Relaxed structures from a DFT study of the aqueous equilibrium [Cu(C3H4N2)(H2O)3]⁺ + C3H4N2 ⇌ [Cu(C3H4N2)2]⁺ + 3 H2O; ligand, in any protonation state: pyrazole

They can include metastable forms and fragments. Learned potentials proposed many of the starting structures.

A dissolved species (6 C, 1 Cu, 8 H and 4 N atoms, charge +1, singlet), relaxed in B3LYP-D4 in a continuum of water:
19
pbc="F F F"
Cu 0.017 -0.024 -0.011
C 3.123 2.334 1.073
C 3.594 1.988 -0.189
C 2.607 1.146 -0.726
N 1.602 0.99 0.151
N 1.936 1.719 1.235
H 3.539 2.963 1.858
H 4.524 2.303 -0.655
H 2.57 0.649 -1.694
C -1.845 -2.262 0.333
C -3.14 -2.653 -0.042
C -3.624 -1.601 -0.813
N -2.652 -0.671 -0.868
N -1.559 -1.053 -0.177
H -1.109 -2.787 0.939
H -3.656 -3.575 0.214
H -4.574 -1.448 -1.32
H 1.318 1.755 2.045
H -2.671 0.225 -1.352

A dissolved species (6 C, 1 Cu, 10 H, 4 N and 1 O atoms, charge +1, singlet), relaxed in B3LYP-D4 in a continuum of water:
22
pbc="F F F"
Cu -0.086 0.085 0.087
C 3.774 -0.044 1.399
C 3.282 0.784 2.401
C 1.917 0.939 2.104
N 1.597 0.252 0.997
N 2.739 -0.336 0.586
H 4.768 -0.442 1.205
H 3.835 1.217 3.23
H 1.157 1.51 2.633
C -2.265 -1.162 -3.124
C -3.303 -0.522 -2.457
C -2.72 -0.016 -1.282
N -1.415 -0.326 -1.236
N -1.161 -1.021 -2.363
H -2.229 -1.7 -4.069
H -4.338 -0.434 -2.777
H -3.177 0.553 -0.476
O -1.428 1.139 1.681
H -2.348 0.833 1.678
H 2.745 -0.919 -0.249
H -1.12 0.979 2.587
H -0.223 -1.369 -2.553

A dissolved species (6 C, 1 Cu, 8 H and 4 N atoms, charge +1, singlet), relaxed in B3LYP-D4 in a continuum of water:
19
pbc="F F F"
Cu -0.027 0.011 -0.015
C -0.198 2.134 3.429
C -1.24 2.777 2.77
C -1.32 2.147 1.518
N -0.389 1.184 1.421
N 0.28 1.194 2.592
H 0.233 2.273 4.419
H -1.856 3.59 3.145
H -1.997 2.337 0.687
C 1.424 -2.491 -2.85
C 0.109 -2.453 -3.3
C -0.557 -1.603 -2.402
N 0.297 -1.154 -1.467
N 1.493 -1.705 -1.758
H 2.305 -3.012 -3.22
H -0.309 -2.968 -4.161
H -1.6 -1.294 -2.382
H 1.045 0.541 2.756
H 2.308 -1.507 -1.18

A dissolved species (6 C, 1 Cu, 10 H, 4 N and 1 O atoms, charge +1, singlet), relaxed in B3LYP-D4 in a continuum of water:
22
pbc="F F F"
Cu 0.096 0.069 -0.074
C -3.53 1.927 -0.251
C -2.838 2.828 -1.052
C -1.525 2.33 -1.104
N -1.422 1.202 -0.385
N -2.65 0.977 0.124
H -4.568 1.89 0.075
H -3.23 3.721 -1.531
H -0.655 2.73 -1.621
C 1.945 -2.901 2.018
C 2.868 -2.829 0.981
C 2.381 -1.819 0.134
N 1.239 -1.308 0.62
N 0.994 -1.981 1.763
H 1.895 -3.528 2.906
H 3.768 -3.426 0.856
H 2.797 -1.442 -0.798
O 1.581 1.135 -1.529
H 2.338 0.597 -1.807
H 0.169 -1.764 2.32
H 1.17 1.429 -2.357
H -2.822 0.164 0.712

A dissolved species (6 C, 1 Cu, 8 H and 4 N atoms, charge +1, singlet), relaxed in B3LYP-D4 in a continuum of water:
19
pbc="F F F"
Cu 0.026 -0.014 0.008
C 1.587 2.706 -2.553
C 2.523 2.859 -1.536
C 2.118 1.964 -0.533
N 1.009 1.31 -0.914
N 0.704 1.776 -2.143
H 1.484 3.185 -3.525
H 3.38 3.528 -1.523
H 2.567 1.759 0.438
C -2.599 -2.289 2.085
C -1.592 -3.241 1.971
C -0.57 -2.601 1.25
N -0.932 -1.344 0.947
N -2.166 -1.176 1.464
H -3.58 -2.321 2.557
H -1.597 -4.257 2.355
H 0.401 -2.981 0.937
H -0.11 1.422 -2.643
H -2.654 -0.288 1.359

A dissolved species with 12 outer waters (6 C, 1 Cu, 32 H, 4 N and 12 O atoms, charge +1, singlet), relaxed in B3LYP-D4 in a continuum of water:
55
pbc="F F F"
Cu -2.199 0.133 -1.15
C -2.263 1.767 2.545
C -2.811 2.853 1.865
C -2.815 2.467 0.517
N -2.301 1.229 0.39
N -1.98 0.82 1.636
H -2.053 1.607 3.601
H -3.16 3.791 2.289
H -3.159 3.009 -0.361
C -1.71 -2.593 -4.095
C -2.521 -1.712 -4.806
C -2.791 -0.668 -3.908
N -2.182 -0.902 -2.732
N -1.536 -2.078 -2.865
H -1.248 -3.537 -4.375
H -2.868 -1.813 -5.831
H -3.389 0.231 -4.046
H -1.492 -0.091 1.776
H -0.946 -2.423 -2.084
O 1.573 -0.309 -1.662
H 1.305 0.541 -1.247
H 1.384 -0.228 -2.625
O 1.72 4.323 0.477
H 1.329 4.331 1.39
H 1.318 5.077 0.019
O 1.001 -0.234 -4.37
H 1.45 0.462 -4.875
H 0.058 -0.107 -4.563
O 0.108 -2.382 -0.673
H 0.655 -1.623 -1.004
H 0.764 -3.05 -0.375
O 2.044 1.942 3.92
H 1.647 1.518 4.695
H 1.988 1.267 3.197
O 2.08 -3.876 0.594
H 2.488 -4.739 0.428
H 1.669 -3.93 1.495
O 0.656 4.109 2.982
H -0.267 3.835 2.863
H 1.113 3.314 3.357
O 0.786 1.879 -0.193
H -0.182 1.941 -0.158
H 1.122 2.8 -0.035
O 0.799 -3.663 3.001
H 0.146 -4.354 3.188
H 0.273 -2.886 2.69
O 1.739 0.246 1.816
H 1.399 0.849 1.111
H 2.408 -0.321 1.36
O -0.399 -1.447 1.87
H 0.398 -0.859 1.936
H -0.338 -1.791 0.945
O 3.343 -1.386 0.244
H 2.98 -2.289 0.38
H 2.865 -1.051 -0.544

A dissolved species with 12 outer waters (6 C, 1 Cu, 34 H, 4 N and 13 O atoms, charge +1, singlet), relaxed in B3LYP-D4 in a continuum of water:
58
pbc="F F F"
Cu 0.094 1.18 -0.423
C 4.021 0.78 0.543
C 3.65 1.402 1.733
C 2.259 1.564 1.635
N 1.814 1.069 0.466
N 2.903 0.603 -0.182
H 4.989 0.452 0.169
H 4.298 1.695 2.555
H 1.557 1.997 2.344
C -1.042 0.454 -4.27
C -2.178 1.183 -3.924
C -2.003 1.495 -2.566
N -0.841 0.987 -2.118
N -0.273 0.362 -3.17
H -0.733 0.001 -5.21
H -3.014 1.448 -4.566
H -2.651 2.05 -1.89
O -1.463 1.765 0.996
H -2.018 0.957 1.14
H 2.783 0.148 -1.111
H -1.108 1.953 1.9
H 0.655 -0.095 -3.046
O -3.021 -0.402 1.653
H -2.484 -0.603 2.452
H -3.8 0.137 1.935
O 0.839 -1.597 1.859
H 0.994 -0.751 1.405
H 0.352 -2.15 1.196
O -3.752 3.263 0.664
H -3.663 4.137 1.073
H -2.862 2.843 0.754
O 3.967 -0.773 -4.706
H 4.901 -0.84 -4.448
H 3.822 -1.539 -5.284
O -5.098 1.331 2.111
H -5.226 1.627 3.024
H -4.684 2.099 1.645
O -0.426 -3.103 -0.04
H -1.194 -2.547 -0.349
H -0.806 -3.948 0.246
O -1.092 -0.769 3.608
H -0.365 -1.14 3.044
H -1.124 -1.323 4.403
O -2.432 -1.474 -0.776
H -1.991 -0.737 -1.232
H -2.702 -1.091 0.094
O 2.048 -3.112 -1.302
H 2.603 -3.001 -0.497
H 1.132 -3.152 -0.944
O -0.622 1.955 3.595
H -0.782 0.992 3.739
H -1.278 2.404 4.149
O 2.226 -0.711 -2.553
H 2.164 -1.621 -2.158
H 2.864 -0.774 -3.301
O 3.314 -2.734 1.187
H 2.499 -2.31 1.543
H 3.983 -2.033 1.202

A dissolved species with 12 outer waters (6 C, 1 Cu, 36 H, 4 N and 14 O atoms, charge +1, singlet), relaxed in B3LYP-D4 in a continuum of water:
61
pbc="F F F"
Cu 1.057 -1.006 0.989
C 1.073 -5.08 0.378
C 0.161 -5.07 1.428
C 0.05 -3.715 1.793
N 0.839 -2.955 1.021
N 1.451 -3.801 0.171
H 1.475 -5.889 -0.228
H -0.351 -5.923 1.866
H -0.559 -3.256 2.569
C 2.739 2.721 1.452
C 2.877 2.3 2.772
C 2.343 0.997 2.785
N 1.91 0.655 1.563
N 2.16 1.715 0.77
H 3.005 3.653 0.958
H 3.315 2.85 3.601
H 2.254 0.295 3.612
O 0.916 -0.791 -1.369
O -1.224 -0.46 1.111
H 2.103 -3.436 -0.536
H 1.891 1.714 -0.231
H 0.996 0.166 -1.611
H -0.014 -1.053 -1.539
H -1.762 -0.79 1.871
H -1.326 0.523 1.099
O -2.854 -1.42 3.079
H -2.725 -1.026 3.955
H -3.7 -1.032 2.739
O 3.069 -2.287 -1.784
H 2.277 -1.696 -1.655
H 3.742 -1.94 -1.177
O -1.232 2.806 -1.768
H -1.511 3.665 -2.118
H -1.949 2.168 -2.012
O 2.635 1.5 -4.257
H 3.385 2.099 -4.39
H 3.03 0.592 -4.235
O -1.802 -1.296 -1.343
H -2.198 -2.18 -1.366
H -1.687 -1.064 -0.378
O -5.094 -0.325 1.968
H -4.773 0.384 1.349
H -5.544 -0.97 1.402
O 3.713 -1.034 -4.197
H 3.505 -1.534 -3.372
H 3.375 -1.587 -4.918
O -3.172 0.907 -2.135
H -3.654 0.787 -2.966
H -2.731 0.04 -1.942
O -4.179 1.684 0.376
H -3.974 1.391 -0.539
H -3.299 1.954 0.724
O -1.516 2.239 0.953
H -1.035 2.795 1.61
H -1.289 2.571 0.057
O -0.221 3.637 2.94
H -0.18 4.599 2.821
H 0.71 3.354 2.954
O 1.31 1.818 -1.895
H 0.426 2.24 -2.003
H 1.765 1.798 -2.773
